Relaxed structures: Cu(001) on ZrC(110) (rock salt structure)

The metal film is strained to fit the substrate, and the learned potential PET-MAD placed it. DFT then relaxed the substrate's upper half and the film's two nearest planes, with the rest of the film rigid.

The substrate's slab alone (25 C and 25 Zr atoms), relaxed in r2SCAN+rVV10:
50
Lattice="3.3255 4.703 0 -9.9766 9.406 0 0 0 25.039" pbc="T T F"
Zr -1.66 2.353 5.546
C -1.664 4.703 5.5
C 1.662 4.703 5.5
Zr -4.986 7.056 5.546
Zr -1.66 7.056 5.546
C -8.315 9.406 5.5
C -4.989 9.406 5.5
C -1.664 9.406 5.5
Zr -8.311 11.759 5.546
Zr -4.986 11.759 5.546
C 0.001 2.353 7.003
C -6.65 7.056 7.003
C -3.324 7.056 7.003
C 0.001 7.056 7.003
C -6.65 11.759 7.003
Zr 0.001 0.001 7.051
Zr -3.324 4.704 7.051
Zr 0.001 4.704 7.051
Zr -6.65 9.407 7.051
Zr -3.324 9.407 7.051
Zr -1.663 2.352 8.739
Zr 1.663 2.351 8.739
C -4.988 4.703 8.739
C -1.663 4.703 8.739
C 1.663 4.703 8.739
Zr -4.988 7.054 8.739
Zr -1.663 7.054 8.739
C -8.314 9.406 8.739
C -4.988 9.406 8.739
Zr -4.988 11.758 8.739
Zr 0.001 0.001 10.425
Zr -3.325 4.704 10.425
Zr 0.001 4.704 10.425
Zr -6.65 9.407 10.425
Zr -3.325 9.407 10.425
C 0.002 2.353 10.473
C -6.649 7.056 10.473
C -3.324 7.056 10.473
C 0.002 7.056 10.473
C -6.649 11.759 10.473
Zr -1.66 2.352 11.93
Zr -4.985 7.055 11.93
Zr -1.66 7.055 11.93
Zr -8.311 11.758 11.93
Zr -4.985 11.758 11.93
C -4.989 4.704 11.975
C -1.664 4.704 11.975
C 1.662 4.704 11.975
C -8.315 9.407 11.975
C -4.989 9.407 11.975

The strained film alone (48 Cu atoms), relaxed in r2SCAN+rVV10:
48
Lattice="3.3255 4.703 0 -9.9766 9.406 0 0 0 25.039" pbc="T T F"
Cu -0.087 0.923 14.308
Cu -1.195 3.274 14.308
Cu -4.521 4.45 14.308
Cu 1.022 4.45 14.308
Cu -2.304 5.626 14.308
Cu -5.629 6.801 14.308
Cu -0.086 6.801 14.308
Cu -3.412 7.977 14.308
Cu -6.738 9.153 14.308
Cu -4.521 10.329 14.308
Cu -7.846 11.504 14.308
Cu -5.629 12.68 14.308
Cu 0.468 2.686 16.007
Cu -2.858 3.862 16.007
Cu 2.685 3.862 16.007
Cu -0.641 5.038 16.007
Cu -3.966 6.214 16.007
Cu 1.576 6.214 16.007
Cu -7.292 7.389 16.007
Cu -1.749 7.389 16.007
Cu -5.075 8.565 16.007
Cu -8.4 9.741 16.007
Cu -2.858 9.741 16.007
Cu -6.183 10.917 16.007
Cu -0.086 0.923 17.773
Cu -1.194 3.275 17.773
Cu -4.52 4.451 17.773
Cu 1.023 4.451 17.773
Cu -2.303 5.626 17.773
Cu -5.628 6.802 17.773
Cu -0.086 6.802 17.773
Cu -3.411 7.978 17.773
Cu -6.737 9.154 17.773
Cu -4.52 10.329 17.773
Cu -7.845 11.505 17.773
Cu -5.628 12.681 17.773
Cu 0.469 2.687 19.554
Cu -2.857 3.863 19.554
Cu 2.686 3.863 19.554
Cu -0.64 5.038 19.554
Cu -3.965 6.214 19.554
Cu 1.577 6.214 19.554
Cu -7.291 7.39 19.554
Cu -1.748 7.39 19.554
Cu -5.074 8.566 19.554
Cu -8.399 9.741 19.554
Cu -2.857 9.742 19.554
Cu -6.182 10.917 19.554
